Relaxed structures: AuSb2F12

One point defect at a time was put into AuSb2F12: F vacancy (site 4 of 6); F vacancy (site 6 of 6); H interstitial. The perfect cell has 30 atoms. Its lattice was held, and the atoms relaxed.

AuSb2F12 (P-1), relaxed in rVV10:
{"group": "P-1", "cell": {"a": 5.144, "b": 5.438, "c": 8.746, "alpha": 76.91, "beta": 88.77, "gamma": 69.27}, "sites": [["Au", "1a", 0, 0, 0], ["F", "2i", 0.1435, 0.2545, 0.2706], ["F", "2i", 0.1673, 0.2819, 0.6255], ["F", "2i", 0.1993, 0.2916, 0.9347], ["F", "2i", 0.3063, 0.7635, 0.5449], ["F", "2i", 0.3089, 0.7439, 0.8718], ["F", "2i", 0.3721, 0.6831, 0.232], ["Sb", "2i", 0.2387, 0.5308, 0.724]]}

A neutral F vacancy (site 4 of 6) in AuSb2F12 (P-1), 30-atom cell, relaxed in rVV10:
29
Lattice="-3.2049 5.0956 0.0239 -7.0832 -5.0664 0.0401 -1.6922 -3.0418 8.5096" pbc="T T T"
Au -10.154 -0.042 0.122
Au -5.234 -0.038 0.112
F -7.07 -1.331 0.52
F -4.682 3.673 0.619
F -8.489 -3.443 1.235
F -6.264 1.579 1.187
F -3.769 -1.098 1.941
F -9.134 -1.002 2.147
F -5.976 -3.203 2.195
Sb -7.551 -2.12 2.317
F -3.921 1.777 2.428
Sb -5.407 2.962 2.38
F -6.561 -0.681 3.109
F -1.336 -0.7 3.246
F -3.018 -2.88 3.914
F -8.149 -2.856 3.958
F -3.766 -0.224 4.549
F -5.787 -5.136 4.718
F -5.577 -2.422 5.125
F -10.541 -2.392 5.443
Sb -4.572 -1.107 6.007
Sb -6.514 -5.984 6.243
F -8.095 -4.916 6.268
F -5.519 0.508 6.403
F -8.037 -1.777 6.604
F -2.903 -1.774 6.655
F -5.757 -4.561 7.462
F -5.244 -1.713 7.756
F -10.295 -1.717 8.028

A neutral F vacancy (site 6 of 6) in AuSb2F12 (P-1), 30-atom cell, relaxed in rVV10:
29
Lattice="-3.2049 5.0956 0.0239 -7.0832 -5.0664 0.0401 -1.6922 -3.0418 8.5096" pbc="T T T"
F -6.875 -1.299 0.518
F -1.813 -1.259 0.892
F -8.173 -3.533 1.142
F -6.192 1.608 1.357
F -9.06 -1.168 2.002
F -5.742 -3.058 2.23
Sb -7.386 -2.087 2.308
F -3.659 1.678 2.511
Sb -5.181 2.78 2.555
F -6.539 -0.597 3.139
F -1.433 -0.733 3.416
F -8.046 -2.959 3.849
F -3.094 -2.87 3.945
F -9.037 -0.116 4.591
F -3.988 -0.105 4.608
F -5.54 -2.344 5.338
F -10.608 -2.343 5.377
Sb -9.675 -0.884 6.204
Sb -4.685 -0.884 6.197
F -6.211 0.26 6.234
F -8.034 -4.879 6.259
F -8.067 -1.924 6.423
F -3.071 -1.875 6.536
F -5.577 -4.59 7.297
F -3.84 0.513 7.377
F -10.189 -1.635 7.976
F -5.319 -1.632 7.979
Au -6.92 -3.072 8.419
Au -1.717 -3.014 8.429

A neutral H interstitial in AuSb2F12 (P-1), 30-atom cell, relaxed in rVV10:
31
Lattice="-3.2049 5.0956 0.0239 -7.0832 -5.0664 0.0401 -1.6922 -3.0418 8.5096" pbc="T T T"
F -1.803 -1.357 0.494
F -6.631 -1.559 0.781
F -6.354 1.52 1.146
F -8.249 -3.54 1.308
F -9.093 -0.946 1.941
F -4.006 -1.202 1.96
F -3.945 1.929 2.243
Sb -2.335 -2.113 2.269
Sb -7.6 -2.053 2.394
F -5.93 -3.366 2.803
F -1.492 -0.631 3.113
F -6.66 -0.691 3.314
H -5.958 -3.991 3.622
F -3.028 -2.957 3.817
F -8.316 -2.851 3.948
F -3.938 -0.028 4.496
F -5.855 -4.984 4.575
F -10.627 -2.137 5.232
F -5.469 -2.264 5.356
Sb -4.538 -0.781 6.126
Sb -6.595 -5.849 6.198
F -8.093 -4.679 6.165
F -6.103 0.324 6.21
F -2.902 -1.789 6.339
F -8.156 -1.707 6.446
F -3.634 0.633 7.203
F -5.728 -4.451 7.328
F -7.215 -6.675 7.888
F -5.037 -1.506 7.91
Au -1.864 -3.04 8.294
Au -6.817 -2.907 8.481
